Relaxed structures: P63/mmc C(0001) on Fm-3m CoSi2(111)

7 cells of C(0001) on 3 of CoSi2(111), with [5-4-10] along [1-21]; the film is strained by +0.0% and +0.0% in the plane and +0.3% along its normal. The learned potential PET-MAD placed the film on the substrate, for up to three pairs of terminations. DFT then relaxed up to 6 Å on each side of the interface, with the rest of the substrate held and the rest of the film rigid, and the same atoms of each slab alone.

The interface (C56Co12Si24), relaxed in r2SCAN+rVV10:
92
Lattice="0 6.5009 0 -5.6299 -3.2504 0 0 0 38.4" pbc="T T F"
Si -1.882 -1.083 6.938
Si -3.759 2.168 6.938
Si -0.005 2.168 6.938
Co -3.757 -0.002 7.556
Co -0.004 -0.002 7.556
Co -1.881 3.248 7.556
Si -3.757 -2.167 8.332
Si -1.88 1.083 8.332
Si -0.004 4.333 8.332
Si -3.756 0.002 9.856
Si -0.003 0.002 9.856
Si -1.879 3.252 9.856
Co -3.76 -2.167 10.629
Co -1.883 1.084 10.629
Co -0.007 4.334 10.629
Si -1.88 -1.083 11.396
Si -3.757 2.168 11.396
Si -0.004 2.168 11.396
Si -3.765 -2.163 12.942
Si -1.888 1.088 12.942
Si -0.012 4.338 12.942
Co -1.889 -1.079 13.687
Co -3.765 2.171 13.687
Co -0.012 2.171 13.687
Si -3.765 0.004 14.463
Si -0.011 0.004 14.463
Si -1.888 3.255 14.463
Si -1.892 -1.078 15.989
Si -3.768 2.172 15.989
Si -0.015 2.173 15.988
Co -3.766 0.004 16.749
Co -0.013 0.005 16.749
Co -1.889 3.255 16.749
Si -3.766 -2.163 17.402
Si -1.89 1.088 17.401
Si -0.012 4.338 17.401
C -5.339 -2.475 21.036
C -5.606 -1.083 21.034
C -3.194 -0.619 21.038
C -4.533 -0.153 21.036
C -0.782 -0.154 21.039
C -2.121 0.311 21.037
C -4.802 1.24 21.035
C -2.39 1.704 21.034
C -3.729 2.17 21.032
C -1.316 2.632 21.036
C -3.999 3.562 21.035
C -1.586 4.024 21.039
C -2.925 4.49 21.037
C -0.513 4.954 21.037
C -5.339 -2.479 24.424
C -4.266 -1.549 24.424
C -4.536 -0.156 24.425
C -2.123 0.308 24.425
C -3.462 0.774 24.424
C -1.049 1.237 24.424
C -3.731 2.166 24.424
C -5.071 2.629 24.424
C -1.319 2.628 24.425
C -2.658 3.094 24.424
C -0.246 3.558 24.424
C -2.927 4.486 24.425
C -0.515 4.95 24.425
C -1.854 5.416 24.425
C -5.285 -2.486 27.774
C -5.553 -1.093 27.774
C -3.141 -0.629 27.774
C -4.481 -0.165 27.774
C -0.728 -0.165 27.774
C -2.068 0.3 27.774
C -4.749 1.228 27.774
C -2.336 1.693 27.774
C -3.677 2.157 27.774
C -1.264 2.621 27.774
C -3.945 3.55 27.774
C -1.532 4.014 27.774
C -2.873 4.479 27.774
C -0.46 4.943 27.774
C -5.272 -2.482 31.279
C -4.2 -1.554 31.279
C -4.468 -0.161 31.279
C -2.055 0.303 31.279
C -3.396 0.768 31.279
C -0.983 1.232 31.279
C -3.664 2.161 31.279
C -5.004 2.625 31.279
C -1.251 2.625 31.279
C -2.591 3.09 31.279
C -0.179 3.554 31.279
C -2.86 4.483 31.279
C -0.447 4.947 31.279
C -1.787 5.411 31.279

The strained slab of P63/mmc C(0001) alone (C56), relaxed in r2SCAN+rVV10:
56
Lattice="0 6.5009 0 -5.6299 -3.2504 0 0 0 24" pbc="T T F"
C -5.368 -2.493 6.811
C -3.225 -0.636 6.811
C -4.564 -0.171 6.811
C -0.812 -0.172 6.811
C -2.151 0.293 6.811
C -4.833 1.221 6.811
C -2.42 1.685 6.811
C -0.008 2.149 6.811
C -3.759 2.151 6.811
C -1.347 2.615 6.811
C -4.029 3.542 6.811
C -1.616 4.007 6.811
C -2.955 4.473 6.811
C -0.543 4.937 6.811
C -5.35 -2.49 10.271
C -4.277 -1.56 10.272
C -4.545 -0.168 10.271
C -2.132 0.293 10.271
C -3.47 0.761 10.271
C -1.06 1.225 10.271
C -3.741 2.153 10.271
C -5.08 2.619 10.271
C -1.328 2.617 10.271
C -2.667 3.082 10.271
C -0.255 3.547 10.271
C -2.938 4.474 10.271
C -0.523 4.939 10.271
C -1.863 5.402 10.271
C -5.316 -2.481 13.733
C -5.584 -1.088 13.733
C -3.171 -0.623 13.733
C -4.512 -0.159 13.733
C -0.758 -0.159 13.733
C -2.099 0.305 13.733
C -4.78 1.234 13.733
C -2.367 1.698 13.733
C -3.707 2.163 13.733
C -1.295 2.627 13.733
C -3.975 3.556 13.733
C -1.563 4.02 13.733
C -2.903 4.484 13.733
C -0.49 4.949 13.733
C -5.303 -2.477 17.238
C -4.231 -1.548 17.238
C -4.499 -0.155 17.238
C -2.086 0.309 17.238
C -3.426 0.774 17.238
C -1.013 1.238 17.238
C -3.694 2.167 17.238
C -5.035 2.631 17.238
C -1.282 2.631 17.238
C -2.622 3.095 17.238
C -0.209 3.56 17.238
C -2.89 4.488 17.238
C -0.477 4.953 17.238
C -1.818 5.417 17.238
